Relaxed structures from a DFT study of the gas-phase abstraction Al(CH3)3 + CH3 → Al(CH2)(CH3)2 + CH4

They can include metastable forms and fragments. Learned potentials proposed many of the starting structures.

A free molecule (1 Al, 3 C and 8 H atoms, doublet), relaxed in ωB97X-D3(BJ):
12
pbc="F F F"
Al -0.143 -0.051 0.079
C -1.74 -0.641 0.993
H -2.264 -0.059 1.765
H -2.24 -1.603 0.809
C 0.693 -1.204 -1.259
H 0.107 -2.111 -1.48
H 0.854 -0.667 -2.21
H 1.693 -1.532 -0.921
C 0.63 1.694 0.5
H 0.101 2.221 1.311
H 0.619 2.354 -0.386
H 1.689 1.599 0.798

The reactants' complex (1 Al, 4 C and 12 H atoms, doublet), relaxed in ωB97X-D3(BJ):
17
pbc="F F F"
Al 0.005 0.329 -0.302
C -1.949 0.494 -0.435
H -2.422 0.776 0.521
H -2.433 -0.432 -0.792
H -2.21 1.286 -1.162
C 0.999 1.594 0.829
H 1.998 1.222 1.111
H 1.159 2.541 0.281
H 0.46 1.854 1.756
C 0.977 -0.695 -1.67
H 0.429 -1.593 -2.002
H 1.979 -1.014 -1.336
H 1.13 -0.069 -2.569
C -0.029 -1.511 1.386
H 1.056 -1.614 1.469
H -0.582 -2.22 0.765
H -0.567 -0.947 2.152
